Relaxed structures from a DFT study of F on O's site in amorphous Ga2O3

They can include metastable forms and reference structures, such as a clean host or a free molecule. Learned potentials proposed many of the starting structures, and made any amorphous part.

A periodic cell (1 F, 72 Ga and 107 O atoms, charge +1), relaxed in r2SCAN:
180
Lattice="12.7443 0 0 0 12.7443 0 0 0 12.7443" pbc="T T T"
O 3.434 11.142 0.238
Ga 7.917 12.075 0.238
O 4.142 3.775 0.49
O 8.925 10.516 0.633
O 0.934 12.421 0.561
O 10.876 3.978 0.672
O 9.787 7.721 0.708
Ga 1.673 10.711 0.669
O 6.243 11.33 0.716
O 1.628 5.258 0.774
Ga 8.039 7.075 0.772
Ga 11.804 12.366 0.797
O 5.186 6.312 0.858
Ga 5.883 4.486 0.999
O 7.746 5.315 0.978
O 1 2.646 1.088
Ga 8.696 3.707 1.096
Ga 6.011 9.532 1.092
O 12.711 7.448 1.238
Ga 2.089 1.129 1.263
O 6.895 2.955 1.437
O 8.373 0.537 1.559
Ga 11.994 2.854 1.583
Ga 2.624 3.917 1.637
O 11.551 10.722 1.64
Ga 4.54 11.809 1.639
O 11.22 1.127 1.671
O 7.091 8.292 1.844
Ga 1.556 6.669 1.996
Ga 11.018 7.316 1.966
O 3.113 7.683 2.008
O 1.507 9.889 2.315
Ga 9.744 10.421 2.326
O 5.324 0.53 2.379
Ga 6.947 1.418 2.411
O 4.732 10.118 2.434
O 2.995 2.389 2.523
Ga 4.535 6.508 2.637
O 2.81 12.615 2.603
O 9.356 3.128 2.689
O 5.424 4.88 2.921
Ga 3.162 9.284 2.947
Ga 9.633 1.171 2.994
O 2.722 5.377 3.047
O 10.801 8.859 3.089
O 12.107 3.761 3.225
O 10.492 6.178 3.213
Ga 12.546 10.056 3.157
Ga 4.146 1.413 3.498
O 8.178 10.112 3.512
Ga 10.362 4.411 3.563
O 10.036 11.939 3.571
F 0.654 6.959 3.729
O 5.355 7.713 3.839
Ga 7.041 8.613 3.784
O 0.128 11.772 3.756
O 7.916 1.141 3.966
Ga 1.745 12.637 4.243
O 5.629 2.23 4.331
O 8.29 7.314 4.29
O 10.815 1.66 4.391
Ga 5.586 4.036 4.515
Ga 9.982 8.034 4.625
Ga 11.634 0.059 4.665
Ga 12.678 2.745 4.666
O 3.077 9.112 4.717
Ga 2.447 5.25 4.944
O 0.025 9.327 4.936
Ga 8.987 11.141 4.92
O 3.128 1.187 5.028
O 1.654 3.534 5.04
O 0.507 1.058 5.083
O 9.342 4.526 5.137
Ga 6.816 0.97 5.435
O 2.569 11.53 5.441
Ga 8.11 5.885 5.517
Ga 0.061 7.324 5.528
Ga 4.584 8.209 5.52
O 9.971 9.688 5.519
O 4.084 4.248 5.7
O 6.555 4.98 5.736
O 3.319 6.752 5.651
O 6.372 9.357 5.682
O 11.008 7.05 5.838
O 5.4 12.404 5.809
Ga 1.874 9.89 6.026
O 7.897 12.09 6.018
O 11.88 3.643 6.079
Ga 2.957 2.752 6.166
O 0.989 5.783 6.168
O 10.931 11.994 6.225
Ga 11.616 10.177 6.384
Ga 6.466 11.036 6.549
Ga 3.688 12.723 6.456
Ga 10.12 3.621 6.568
O 5.608 7.236 6.832
O 6.945 2.059 6.919
O 8.454 7.086 6.896
O 1.017 8.21 6.875
Ga 5.093 5.433 7.052
O 0.518 10.793 7.143
Ga 0.461 4.313 7.17
O 3.377 9.143 7.199
O 3.985 1.689 7.338
O 9.751 1.992 7.254
Ga 7.088 8.284 7.335
Ga 2.644 7.285 7.358
Ga 10.706 0.404 7.666
O 2.032 3.431 7.685
Ga 10.185 6.896 7.69
O 9.679 4.929 7.819
O 11.169 8.979 7.777
O 8.131 9.929 7.881
O 2.838 11.969 8.017
O 3.598 5.868 8.138
Ga 5.458 2.306 8.234
O 5.629 10.764 8.188
O 12.426 0.767 8.291
Ga 8.134 1.484 8.255
O 5.68 4.176 8.387
Ga 0.938 12.065 8.408
O 11.905 6.492 8.483
Ga 0.023 8.141 8.503
Ga 3.829 10.438 8.472
O 12.349 3.849 8.747
O 9.245 0.105 8.798
Ga 9.787 9.693 8.938
O 6.375 0.894 9.052
O 1.877 7.398 9.139
O 6.625 8.305 9.22
O 9.543 7.737 9.302
Ga 2.596 3.135 9.424
Ga 8.889 4.427 9.398
O 10.954 11.178 9.402
Ga 7.048 10.123 9.499
O 8.082 2.79 9.621
Ga 12.495 2.183 9.662
O 0.406 9.317 9.819
Ga 11.859 5.282 9.915
O 7.572 5.603 9.878
Ga 3.125 6.173 9.935
O 1.533 1.748 10.015
O 4.248 2.623 10.022
Ga 7.93 7.371 10.124
O 3.515 9.641 10.108
Ga 5.941 4.763 10.153
O 1.011 11.848 10.291
Ga 5.648 0.048 10.457
O 2.247 4.64 10.492
O 8.726 10.068 10.487
O 3.9 12.222 10.517
Ga 10.027 12.708 10.546
O 10.945 1.733 10.584
O 10.217 4.79 10.591
Ga 2.003 8.717 10.597
O 4.872 6.164 10.663
Ga 12.173 10.69 10.742
O 6.144 11.039 10.825
Ga 2.31 0.32 10.966
O 12.53 3.732 11.23
O 12.71 6.44 11.261
O 8.372 0.251 11.431
Ga 7.507 2.146 11.374
Ga 4.431 10.529 11.473
O 6.199 3.712 11.635
O 2.742 7.263 11.564
O 11.188 9.175 11.62
Ga 10.675 3.302 11.689
O 11.237 11.98 11.838
O 5.94 1.19 11.892
Ga 4.54 2.502 11.919
Ga 0.996 4.955 11.854
O 7.88 7.934 11.871
Ga 9.371 9.211 12.075
O 8.914 2.889 12.232
Ga 4.481 7.202 12.184
Ga 12.494 8.044 12.215
O 1.101 9.441 12.199
O 3.06 1.281 12.406
O 5.048 8.947 12.38

A periodic cell (1 F, 72 Ga and 107 O atoms, charge +1), relaxed in HSE06:
180
Lattice="12.7443 0 0 0 12.7443 0 0 0 12.7443" pbc="T T T"
O 3.444 11.144 0.243
Ga 7.927 12.073 0.242
O 4.145 3.773 0.48
O 8.934 10.516 0.637
O 0.939 12.41 0.578
O 10.876 3.945 0.671
O 9.78 7.724 0.728
Ga 1.684 10.708 0.674
O 6.252 11.32 0.716
O 1.634 5.253 0.768
Ga 8.044 7.065 0.773
Ga 11.812 12.357 0.805
O 5.171 6.309 0.856
Ga 5.871 4.486 1.011
O 7.733 5.308 0.979
O 1.003 2.637 1.115
Ga 8.675 3.694 1.089
Ga 6.008 9.525 1.087
O 12.706 7.431 1.238
Ga 2.097 1.125 1.259
O 6.88 2.954 1.442
O 8.364 0.54 1.56
Ga 11.991 2.833 1.588
Ga 2.624 3.911 1.631
Ga 4.553 11.8 1.641
O 11.22 1.113 1.677
O 11.555 10.72 1.654
O 7.085 8.282 1.833
Ga 1.549 6.653 2.001
Ga 11.017 7.313 1.974
O 3.1 7.672 2.039
O 1.515 9.893 2.321
Ga 9.754 10.412 2.327
O 5.324 0.512 2.398
Ga 6.938 1.414 2.408
O 4.727 10.107 2.421
O 3.022 2.385 2.501
Ga 4.53 6.51 2.632
O 2.807 12.623 2.609
O 9.342 3.126 2.679
O 5.406 4.883 2.923
Ga 9.619 1.17 2.995
O 2.7 5.364 3.049
Ga 3.162 9.281 2.957
O 10.81 8.853 3.098
O 12.09 3.744 3.227
O 10.487 6.161 3.198
Ga 12.553 10.055 3.166
Ga 4.141 1.406 3.501
Ga 10.351 4.403 3.55
O 8.188 10.085 3.509
O 10.022 11.932 3.568
F 0.643 6.964 3.732
O 5.361 7.707 3.832
Ga 7.05 8.594 3.772
O 0.121 11.764 3.767
O 7.898 1.14 3.962
Ga 1.737 12.637 4.237
O 5.617 2.235 4.334
O 8.301 7.315 4.3
O 10.795 1.652 4.386
Ga 5.581 4.038 4.514
Ga 9.982 8.055 4.637
Ga 11.625 0.062 4.652
Ga 12.684 2.755 4.665
O 3.108 9.144 4.729
Ga 2.439 5.258 4.947
O 0.033 9.33 4.947
Ga 8.977 11.131 4.908
O 0.498 1.066 5.04
O 3.123 1.195 5.03
O 1.656 3.54 5.056
O 9.351 4.527 5.136
Ga 6.807 0.963 5.433
Ga 8.117 5.881 5.516
Ga 0.06 7.327 5.537
Ga 4.591 8.2 5.507
O 9.981 9.705 5.52
O 2.548 11.545 5.45
O 3.295 6.772 5.645
O 4.085 4.266 5.7
O 6.558 4.982 5.725
O 6.372 9.347 5.685
O 11.007 7.067 5.841
O 5.391 12.401 5.809
Ga 1.878 9.897 6.036
O 7.879 12.069 5.997
O 11.888 3.622 6.091
Ga 2.969 2.761 6.167
O 0.973 5.778 6.157
O 10.955 12.007 6.227
Ga 11.626 10.188 6.389
Ga 6.45 11.027 6.54
Ga 3.682 12.731 6.451
Ga 10.127 3.626 6.563
O 5.603 7.232 6.821
O 6.943 2.035 6.924
O 8.451 7.081 6.894
O 1.014 8.206 6.882
Ga 5.093 5.432 7.052
O 9.75 2.003 7.247
Ga 0.475 4.304 7.163
O 3.361 9.159 7.212
O 0.525 10.786 7.162
O 3.997 1.694 7.327
Ga 7.087 8.28 7.329
Ga 2.654 7.311 7.363
Ga 10.712 0.425 7.654
O 2.045 3.435 7.687
Ga 10.186 6.894 7.688
O 9.687 4.931 7.816
O 11.172 8.998 7.782
O 8.125 9.923 7.886
O 2.839 11.98 8.015
O 3.603 5.889 8.132
Ga 5.46 2.304 8.237
O 5.624 10.761 8.182
O 12.425 0.769 8.298
Ga 8.142 1.491 8.256
O 5.673 4.175 8.386
Ga 0.939 12.071 8.41
O 11.899 6.508 8.495
Ga 0.018 8.153 8.505
Ga 3.825 10.451 8.477
O 12.371 3.86 8.748
O 9.267 0.127 8.798
Ga 9.777 9.691 8.939
O 6.384 0.913 9.074
O 1.887 7.412 9.14
O 6.628 8.297 9.21
O 9.542 7.738 9.288
Ga 2.591 3.141 9.428
Ga 8.896 4.434 9.394
O 10.93 11.171 9.43
Ga 7.04 10.112 9.495
O 8.094 2.799 9.612
Ga 12.495 2.194 9.663
O 0.393 9.302 9.847
Ga 11.866 5.287 9.916
O 7.579 5.606 9.869
Ga 3.129 6.18 9.928
O 1.528 1.756 10.015
O 4.238 2.617 10.018
Ga 5.952 4.769 10.145
Ga 7.937 7.375 10.117
O 3.503 9.661 10.112
O 1.01 11.851 10.288
Ga 5.646 0.049 10.458
O 2.252 4.65 10.485
O 8.71 10.035 10.489
O 3.9 12.228 10.521
Ga 10.038 12.716 10.55
O 10.956 1.74 10.59
O 10.226 4.786 10.581
Ga 2.005 8.718 10.599
O 4.875 6.161 10.655
Ga 12.163 10.689 10.746
O 6.134 11.039 10.81
Ga 2.311 0.327 10.954
O 12.532 3.749 11.227
O 12.717 6.447 11.262
O 8.384 0.247 11.437
Ga 7.504 2.15 11.358
Ga 4.43 10.531 11.473
O 6.197 3.704 11.611
O 2.757 7.267 11.554
O 11.19 9.176 11.645
Ga 10.674 3.305 11.687
Ga 1.002 4.967 11.847
O 11.253 11.989 11.842
O 5.942 1.193 11.885
Ga 4.543 2.503 11.909
O 7.9 7.91 11.869
Ga 9.371 9.204 12.081
O 8.903 2.898 12.221
Ga 4.491 7.199 12.172
Ga 12.502 8.047 12.22
O 1.117 9.429 12.212
O 3.052 1.285 12.397
O 5.051 8.944 12.374

A periodic cell (1 F, 72 Ga and 107 O atoms, charge -1), relaxed in r2SCAN:
180
Lattice="12.7443 0 0 0 12.7443 0 0 0 12.7443" pbc="T T T"
Ga 8.148 11.978 0.216
O 4.21 3.939 0.299
O 9.979 7.575 0.374
Ga 6.693 9.028 0.383
O 3.726 11.11 0.382
O 9.164 10.442 0.644
O 6.622 10.921 0.614
O 1.06 12.51 0.585
O 10.857 3.888 0.689
O 1.678 5.185 0.715
Ga 1.896 10.839 0.654
O 5.268 6.321 0.767
Ga 6.021 4.5 0.885
O 7.904 5.253 0.867
Ga 11.927 12.372 0.882
Ga 8.725 3.601 1.021
Ga 2.24 1.161 1.316
O 6.891 2.838 1.291
O 12.649 7.386 1.437
O 8.421 0.484 1.535
Ga 8.709 6.789 1.46
O 11.252 1.165 1.65
O 1.127 2.669 1.557
Ga 12.052 2.89 1.65
Ga 2.825 3.908 1.596
Ga 5.139 11.395 1.623
Ga 1.637 6.743 1.696
O 11.663 10.694 1.747
O 7.368 8.105 1.843
O 3.189 7.678 1.898
O 3.544 2.353 2.205
O 1.717 10.019 2.302
O 5.502 0.246 2.41
Ga 6.981 1.386 2.401
Ga 9.833 10.344 2.391
Ga 4.706 6.437 2.563
O 2.795 0.008 2.742
O 9.206 3.041 2.687
O 10.03 6.072 2.69
O 5.044 9.933 2.692
O 5.878 4.937 2.846
Ga 9.67 1.127 2.945
O 3.28 5.183 2.924
Ga 3.342 9.249 2.919
Ga 11.561 7.189 3.037
Ga 0.1 10.446 3.148
O 10.442 8.728 3.162
O 11.931 3.917 3.266
Ga 4.214 1.2 3.418
Ga 10.131 4.398 3.491
F 1.214 6.323 3.502
O 8.079 10.201 3.508
O 0.163 12.253 3.494
Ga 6.796 8.774 3.598
O 10.071 11.96 3.561
O 5.273 7.642 3.875
O 7.944 0.995 3.965
O 5.693 2.185 4.198
Ga 1.733 0.143 4.307
O 10.803 1.755 4.349
Ga 5.605 4.019 4.391
O 8.079 7.474 4.385
Ga 2.5 5.288 4.641
Ga 11.677 0.209 4.698
Ga 12.602 2.909 4.69
O 3.01 9.177 4.676
Ga 9.646 8.339 4.835
Ga 8.832 11.333 4.826
O 1.62 3.676 4.88
O 12.732 9.865 4.872
O 3.162 1.315 5
O 9.27 4.654 5.134
O 0.487 1.258 5.246
Ga 6.771 0.992 5.413
Ga 12.454 7.1 5.418
Ga 7.952 5.996 5.512
O 2.432 11.664 5.488
O 4.092 4.25 5.586
O 3.143 6.739 5.562
Ga 4.409 8.221 5.557
O 9.839 9.967 5.608
O 6.483 4.969 5.707
O 6.207 9.396 5.749
O 5.303 12.464 5.809
O 10.626 7.169 5.969
Ga 1.748 9.947 5.968
Ga 2.905 2.847 6.077
O 7.788 12.143 6.071
O 11.809 3.717 6.172
O 10.979 12.187 6.235
O 0.833 5.828 6.374
Ga 11.564 10.365 6.385
Ga 3.609 0.053 6.507
Ga 10.018 3.743 6.58
O 0.727 8.242 6.648
Ga 6.339 11.077 6.561
O 5.422 7.239 6.844
O 6.923 2.085 6.896
Ga 4.988 5.422 6.995
O 8.198 7.065 7.021
O 3.161 9.131 7.148
O 9.689 2.093 7.237
Ga 2.24 7.051 7.195
O 0.471 10.831 7.235
O 3.934 1.789 7.339
Ga 0.378 4.33 7.303
Ga 6.878 8.331 7.347
O 1.937 3.389 7.6
Ga 10.73 0.584 7.673
Ga 9.959 6.955 7.766
O 11.058 9.16 7.77
O 9.613 4.971 7.918
O 8.048 9.971 7.919
O 3.422 5.764 8.042
O 2.819 12.007 8.069
Ga 8.106 1.456 8.231
Ga 5.457 2.349 8.196
O 5.504 10.759 8.189
O 12.437 0.879 8.303
O 5.693 4.232 8.334
Ga 12.664 8.302 8.393
Ga 3.696 10.365 8.424
O 11.727 6.664 8.514
Ga 0.904 12.125 8.451
O 9.279 0.119 8.749
O 6.319 0.867 8.996
O 12.407 3.958 8.964
O 1.704 7.353 9.032
Ga 9.75 9.824 8.964
O 6.502 8.349 9.25
Ga 2.635 3.17 9.314
O 9.428 7.811 9.382
Ga 8.825 4.418 9.499
Ga 7.003 10.159 9.494
O 8.025 2.768 9.601
O 10.996 11.198 9.571
O 0.439 9.418 9.714
Ga 12.561 2.183 9.783
Ga 2.989 6.201 9.832
O 1.629 1.752 9.881
Ga 11.712 5.455 9.869
O 4.299 2.747 9.976
O 7.537 5.64 9.986
Ga 5.874 4.764 10.128
O 3.448 9.604 10.095
Ga 7.8 7.438 10.183
O 0.943 11.99 10.315
Ga 5.56 0.036 10.404
O 2.149 4.634 10.412
O 10.934 1.659 10.524
O 8.712 10.171 10.511
Ga 10.108 12.63 10.546
O 10.243 4.671 10.633
O 4.736 6.135 10.584
O 3.832 12.208 10.602
Ga 1.871 8.762 10.659
O 6.081 11.046 10.803
Ga 12.313 10.636 10.926
Ga 2.275 0.379 10.972
O 8.429 0.187 11.406
Ga 7.507 2.081 11.357
O 12.509 6.205 11.415
O 12.661 3.27 11.514
O 2.62 7.266 11.53
Ga 4.4 10.467 11.454
O 6.273 3.715 11.589
O 11.288 9.063 11.577
Ga 10.735 3.162 11.711
O 5.913 1.175 11.825
Ga 0.943 4.753 11.831
Ga 4.557 2.536 11.885
O 7.798 8.162 11.895
Ga 9.467 9.18 12.006
O 11.297 11.948 11.967
Ga 4.376 7.134 12.146
O 1.162 9.831 12.091
O 8.959 2.765 12.182
O 2.998 1.433 12.344
O 5.051 8.847 12.292
Ga 11.733 7.532 12.536

A periodic cell (1 F, 72 Ga and 107 O atoms, charge -1), relaxed in HSE06:
180
Lattice="12.7443 0 0 0 12.7443 0 0 0 12.7443" pbc="T T T"
Ga 8.155 11.974 0.216
O 4.226 3.919 0.305
O 9.976 7.559 0.362
Ga 6.699 9.026 0.376
O 3.731 11.109 0.373
O 9.167 10.437 0.65
O 6.629 10.916 0.611
O 1.059 12.504 0.603
O 10.849 3.86 0.688
O 1.695 5.191 0.699
Ga 1.902 10.842 0.653
O 5.245 6.315 0.768
Ga 6.014 4.5 0.904
O 7.896 5.241 0.878
Ga 11.93 12.364 0.89
Ga 8.711 3.586 1.017
Ga 2.229 1.168 1.311
O 6.883 2.839 1.3
Ga 8.716 6.774 1.45
O 12.646 7.374 1.438
O 8.41 0.48 1.534
O 1.115 2.673 1.529
Ga 2.828 3.912 1.583
Ga 5.142 11.391 1.615
O 11.249 1.148 1.664
Ga 12.041 2.869 1.651
Ga 1.63 6.727 1.709
O 7.372 8.089 1.828
O 11.666 10.697 1.767
O 3.168 7.673 1.929
O 3.516 2.361 2.214
O 1.724 10.03 2.302
O 5.482 0.249 2.399
Ga 6.968 1.374 2.388
Ga 9.84 10.338 2.394
Ga 4.693 6.443 2.561
O 2.778 0.03 2.749
O 9.204 3.038 2.68
O 10.033 6.063 2.685
O 5.033 9.932 2.675
O 5.855 4.938 2.851
O 3.27 5.188 2.916
Ga 3.34 9.254 2.925
Ga 9.652 1.121 2.952
Ga 11.559 7.184 3.038
O 10.439 8.719 3.162
Ga 0.113 10.452 3.156
O 11.922 3.894 3.265
Ga 4.2 1.209 3.415
Ga 10.127 4.388 3.485
F 1.18 6.263 3.492
O 8.077 10.169 3.514
O 0.156 12.249 3.516
Ga 6.813 8.739 3.58
O 10.044 11.949 3.557
O 5.276 7.647 3.868
O 7.919 1.006 3.954
O 5.673 2.185 4.206
Ga 1.727 0.151 4.311
O 10.777 1.746 4.351
Ga 5.611 4.016 4.395
O 8.087 7.465 4.393
Ga 2.512 5.289 4.635
Ga 11.67 0.221 4.697
Ga 12.611 2.926 4.694
O 3.028 9.196 4.683
Ga 9.651 8.337 4.836
Ga 8.826 11.305 4.823
O 1.622 3.696 4.911
O 0.001 9.864 4.876
O 3.154 1.325 5.005
O 9.282 4.655 5.133
O 0.477 1.275 5.224
Ga 6.761 0.983 5.407
Ga 12.453 7.105 5.435
Ga 7.959 5.989 5.519
O 3.118 6.754 5.55
O 2.423 11.678 5.493
O 4.097 4.263 5.584
Ga 4.41 8.222 5.559
O 9.855 9.965 5.601
O 6.494 4.958 5.707
O 6.197 9.388 5.78
O 5.298 12.461 5.812
O 10.626 7.179 5.978
Ga 1.757 9.955 5.974
O 7.774 12.125 6.045
Ga 2.919 2.856 6.084
O 11.817 3.717 6.176
O 11 12.19 6.237
O 0.817 5.84 6.405
Ga 11.578 10.368 6.384
Ga 3.608 0.06 6.502
Ga 10.028 3.747 6.579
Ga 6.329 11.074 6.561
O 0.725 8.248 6.654
O 5.422 7.225 6.83
O 6.925 2.061 6.899
Ga 4.991 5.417 6.999
O 8.197 7.065 7.019
O 3.165 9.146 7.148
O 9.7 2.101 7.236
Ga 2.232 7.051 7.193
O 0.48 10.831 7.242
O 3.95 1.791 7.329
Ga 0.393 4.322 7.301
Ga 6.875 8.326 7.342
O 1.951 3.389 7.609
Ga 10.737 0.591 7.668
Ga 9.959 6.956 7.767
O 11.064 9.179 7.774
O 9.615 4.975 7.913
O 8.051 9.974 7.925
O 3.425 5.776 8.036
O 2.821 12.014 8.062
Ga 8.119 1.465 8.23
Ga 5.463 2.344 8.199
O 5.507 10.773 8.195
O 12.438 0.877 8.312
O 5.684 4.226 8.338
Ga 12.661 8.31 8.394
Ga 3.701 10.376 8.421
O 11.718 6.68 8.534
Ga 0.908 12.126 8.454
O 9.295 0.136 8.748
O 6.334 0.887 9.018
O 12.413 3.961 8.958
O 1.715 7.366 9.027
Ga 9.746 9.827 8.963
O 6.507 8.35 9.239
Ga 2.631 3.175 9.327
O 9.425 7.816 9.372
Ga 8.827 4.43 9.493
Ga 7.005 10.157 9.489
O 8.038 2.779 9.591
O 10.985 11.193 9.592
O 0.43 9.407 9.729
Ga 12.559 2.192 9.786
Ga 2.991 6.211 9.824
O 1.622 1.763 9.895
Ga 11.717 5.452 9.867
O 4.288 2.735 9.977
O 7.54 5.648 9.978
Ga 5.882 4.77 10.125
O 3.446 9.622 10.093
Ga 7.805 7.447 10.177
O 0.955 11.99 10.312
Ga 5.569 0.035 10.406
O 2.151 4.647 10.409
O 10.944 1.659 10.536
O 8.707 10.151 10.512
O 10.246 4.669 10.62
O 4.736 6.131 10.578
O 3.844 12.216 10.599
Ga 10.119 12.635 10.553
Ga 1.877 8.773 10.657
O 6.082 11.045 10.796
Ga 12.314 10.635 10.932
Ga 2.288 0.383 10.959
Ga 7.504 2.092 11.336
O 8.445 0.181 11.411
O 12.504 6.203 11.417
Ga 4.405 10.469 11.45
O 12.651 3.294 11.499
O 2.636 7.279 11.514
O 6.271 3.709 11.57
O 11.29 9.064 11.601
Ga 10.728 3.167 11.705
O 5.923 1.179 11.818
Ga 0.943 4.761 11.825
Ga 4.563 2.53 11.878
O 7.802 8.159 11.891
Ga 9.469 9.178 12.007
O 11.312 11.95 11.973
Ga 4.385 7.135 12.132
O 1.173 9.839 12.088
O 8.948 2.77 12.172
O 3.002 1.423 12.344
O 5.06 8.845 12.286
Ga 11.73 7.526 12.54

A periodic cell (72 Ga and 108 O atoms), relaxed in r2SCAN:
180
Lattice="12.7443 0 0 0 12.7443 0 0 0 12.7443" pbc="T T T"
Ga 8.102 12.029 0.218
O 4.101 3.935 0.343
Ga 6.726 9.066 0.356
O 3.69 11.088 0.381
O 10.131 7.597 0.537
O 9.133 10.482 0.643
O 6.595 10.949 0.621
O 1.024 12.509 0.577
O 10.844 3.909 0.667
Ga 1.852 10.835 0.659
O 1.557 5.23 0.769
O 7.784 5.261 0.927
O 5.157 6.344 0.858
Ga 11.896 12.357 0.853
Ga 8.615 3.603 1.038
Ga 5.858 4.514 0.971
O 12.737 7.472 1.127
Ga 2.198 1.174 1.313
O 6.804 2.901 1.389
Ga 8.654 6.788 1.374
O 8.366 0.526 1.539
O 1.062 2.658 1.475
Ga 11.995 2.87 1.625
Ga 2.653 3.942 1.642
Ga 5.095 11.405 1.629
O 11.219 1.134 1.655
O 11.634 10.689 1.73
O 7.39 8.135 1.802
Ga 1.476 6.672 2.047
O 3.058 7.696 2.039
O 3.416 2.438 2.317
O 1.681 10.048 2.321
O 5.427 0.282 2.386
Ga 6.921 1.395 2.424
Ga 11.387 7.275 2.387
Ga 9.815 10.369 2.388
O 9.998 6.06 2.643
Ga 4.485 6.506 2.62
O 2.74 0.03 2.738
O 9.216 3.058 2.667
O 5 9.955 2.703
O 5.417 4.877 2.884
Ga 9.628 1.14 2.955
O 2.713 5.386 3.039
Ga 3.292 9.311 2.955
O 10.56 8.758 3.14
Ga 0.033 10.333 3.16
O 11.944 3.873 3.253
Ga 4.152 1.222 3.428
Ga 10.166 4.404 3.472
O 8.116 10.172 3.493
O 0.186 6.918 3.554
Ga 6.856 8.737 3.568
O 10.037 11.955 3.57
O 0.122 12.11 3.592
O 5.338 7.627 3.861
O 7.912 1.042 3.968
O 5.64 2.168 4.239
Ga 1.694 0.089 4.316
O 8.147 7.42 4.286
O 10.778 1.731 4.359
Ga 5.531 3.986 4.456
Ga 11.622 0.163 4.701
Ga 12.585 2.849 4.686
O 3.068 9.162 4.729
Ga 9.74 8.245 4.758
O 1.612 3.556 4.95
Ga 2.424 5.245 4.923
O 12.73 9.638 4.874
Ga 8.862 11.263 4.865
O 3.136 1.256 5.032
O 9.291 4.647 5.107
O 0.441 1.189 5.246
Ga 6.762 0.981 5.423
Ga 12.713 7.193 5.39
Ga 7.975 5.978 5.461
Ga 4.549 8.217 5.517
O 2.448 11.617 5.472
O 3.264 6.761 5.614
O 9.864 9.866 5.58
O 4.053 4.24 5.663
O 6.495 4.962 5.687
O 10.886 7.125 5.74
O 6.266 9.384 5.726
O 5.308 12.436 5.796
Ga 1.798 9.928 5.987
Ga 2.906 2.773 6.133
O 11.817 3.724 6.141
O 7.797 12.118 6.054
O 0.972 5.774 6.199
O 10.932 12.107 6.235
Ga 11.573 10.284 6.365
Ga 3.618 0.013 6.496
Ga 6.342 11.064 6.535
Ga 10.034 3.726 6.561
O 0.885 8.214 6.701
O 5.568 7.23 6.833
O 6.898 2.064 6.913
O 8.393 7.155 6.864
Ga 5.043 5.437 7.036
O 9.692 2.078 7.226
Ga 0.42 4.334 7.231
O 3.246 9.131 7.213
O 0.466 10.805 7.19
Ga 2.511 7.258 7.296
Ga 7.011 8.336 7.338
O 3.941 1.733 7.362
O 2 3.459 7.639
Ga 10.71 0.541 7.656
Ga 10.103 6.995 7.664
O 11.091 9.024 7.736
O 9.625 4.993 7.865
O 8.107 9.948 7.906
O 3.529 5.87 8.107
O 2.809 11.978 8.05
Ga 8.105 1.47 8.235
Ga 5.436 2.335 8.242
O 5.55 10.765 8.189
O 12.419 0.846 8.287
O 5.701 4.221 8.365
O 11.825 6.567 8.39
Ga -0.001 8.223 8.411
Ga 0.89 12.103 8.421
Ga 3.742 10.401 8.481
O 9.259 0.114 8.747
O 12.409 3.896 8.87
Ga 9.793 9.764 8.962
O 6.335 0.89 9.055
O 1.741 7.369 9.066
O 6.584 8.339 9.246
O 9.498 7.765 9.342
Ga 2.606 3.175 9.371
Ga 8.823 4.443 9.44
Ga 7.026 10.17 9.473
O 11 11.179 9.507
O 8.03 2.793 9.59
O 0.444 9.406 9.697
Ga 12.533 2.166 9.765
Ga 11.72 5.361 9.776
O 1.602 1.743 9.896
Ga 3.002 6.2 9.899
O 4.271 2.716 9.994
O 7.547 5.651 9.986
O 3.465 9.604 10.121
Ga 5.886 4.782 10.157
Ga 7.88 7.44 10.187
O 0.95 11.978 10.284
Ga 5.573 0.037 10.448
O 10.911 1.651 10.531
O 2.143 4.644 10.451
O 8.719 10.166 10.489
Ga 10.085 12.62 10.521
O 10.232 4.672 10.586
O 4.75 6.132 10.648
O 3.841 12.199 10.588
Ga 1.879 8.779 10.677
O 6.094 11.034 10.804
Ga 12.325 10.659 10.878
Ga 2.28 0.369 10.965
Ga 7.48 2.101 11.327
O 12.519 6.204 11.253
O 8.415 0.198 11.396
O 12.614 3.325 11.445
O 2.63 7.29 11.537
O 11.226 9.066 11.452
Ga 4.413 10.466 11.475
O 6.217 3.707 11.611
Ga 10.693 3.176 11.7
O 5.909 1.181 11.868
Ga 4.532 2.548 11.91
Ga 0.909 4.782 11.861
O 7.916 8.122 11.941
O 11.269 11.918 11.931
Ga 9.479 9.265 12.009
O 1.114 9.857 12.069
O 8.904 2.799 12.194
Ga 4.359 7.147 12.185
Ga 11.78 7.545 12.302
O 5.096 8.841 12.282
O 3.003 1.399 12.364
